Relaxed crystal structures

MnGeO3 (Pmma), relaxed in r2SCAN+U:
{"group": "Pmma", "cell": {"a": 7.107, "b": 2.885, "c": 5.019}, "sites": [["Mn", "2e", 0.25, 0, 0.4505], ["Ge", "2b", 0, 0.5, 0], ["O", "2f", 0.25, 0.5, 0.151], ["O", "4i", 0.0525, 0, 0.7635]]}

Li7Mn2O9 (Cm), relaxed in r2SCAN+U:
{"group": "Cm", "cell": {"a": 4.89, "b": 8.801, "c": 6.809, "beta": 88.31}, "sites": [["Mn", "2a", 0.69, 0, 0.343], ["Mn", "2a", 0.3227, 0, 0.6956], ["Li", "2a", -0.0099, 0, 1.0091], ["Li", "4b", -0.0015, 0.3179, 0.012], ["Li", "4b", 0.6782, 0.3276, 0.3477], ["Li", "4b", 0.3371, 0.33, 0.6782], ["O", "2a", 0.3851, 0, 0.184], ["O", "4b", 0.8336, 0.1548, 0.192], ["O", "2a", 0.0058, 0, 0.5104], ["O", "4b", 0.506, 0.1423, 0.5141], ["O", "2a", 0.6267, 0, 0.845], ["O", "4b", 0.1758, 0.1547, 0.8289]]}

Ca4Mn3O9 (Imm2), relaxed in r2SCAN+U:
{"group": "Imm2", "cell": {"a": 5.399, "b": 7.702, "c": 9.079}, "sites": [["Mn", "2a", 0, 0, 0], ["Mn", "4d", 0, 0.3343, 0.9947], ["Ca", "2a", 0, 0, 0.3531], ["Ca", "2b", 0, 0.5, 0.3024], ["Ca", "4d", 0, 0.2459, 0.6659], ["O", "4d", 0, 0.1998, 0.1607], ["O", "8e", 0.2408, 0.1989, 0.9137], ["O", "2b", 0, 0.5, 0.8231], ["O", "4c", 0.2432, 0.5, 0.0795]]}

Ba4Mn3O9 (Imm2), relaxed in r2SCAN+U:
{"group": "Imm2", "cell": {"a": 5.858, "b": 8.023, "c": 10.123}, "sites": [["Mn", "2a", 0, 0, 0], ["Mn", "4d", 0, 0.3364, 0.9965], ["Ba", "2a", 0, 0, 0.3525], ["Ba", "2b", 0, 0.5, 0.3056], ["Ba", "4d", 0, 0.2524, 0.6624], ["O", "4d", 0, 0.2007, 0.1469], ["O", "8e", 0.2233, 0.2017, 0.9233], ["O", "2b", 0, 0.5, 0.8474], ["O", "4c", 0.2232, 0.5, 0.0715]]}

Ba3Mn4O9 (P-6m2), relaxed in r2SCAN+U:
{"group": "P-6m2", "cell": {"a": 5.665, "c": 7.722}, "sites": [["Mn", "1a", 0, 0, 0], ["Mn", "2g", 0, 0, 0.3319], ["Mn", "1c", "1/3", "2/3", 0], ["Ba", "1d", "1/3", "2/3", 0.5], ["Ba", "2i", "2/3", "1/3", 0.2459], ["O", "6n", 0.1593, 0.8407, 0.1904], ["O", "3k", 0.8516, 0.1484, 0.5]]}

Sr3Mn4O9 (P-6m2), relaxed in r2SCAN+U:
{"group": "P-6m2", "cell": {"a": 5.479, "c": 7.664}, "sites": [["Mn", "1a", 0, 0, 0], ["Mn", "2g", 0, 0, 0.3337], ["Mn", "1c", "1/3", "2/3", 0], ["Sr", "1d", "1/3", "2/3", 0.5], ["Sr", "2i", "2/3", "1/3", 0.2593], ["O", "6n", 0.1628, 0.8372, 0.1939], ["O", "3k", 0.8451, 0.1549, 0.5]]}

Ra3Mn4O9 (P-6m2), relaxed in r2SCAN+U:
{"group": "P-6m2", "cell": {"a": 5.776, "c": 7.766}, "sites": [["Mn", "1a", 0, 0, 0], ["Mn", "2g", 0, 0, 0.3316], ["Mn", "1c", "1/3", "2/3", 0], ["Ra", "1d", "1/3", "2/3", 0.5], ["Ra", "2i", "2/3", "1/3", 0.2417], ["O", "6n", 0.1572, 0.8428, 0.1893], ["O", "3k", 0.8549, 0.1451, 0.5]]}
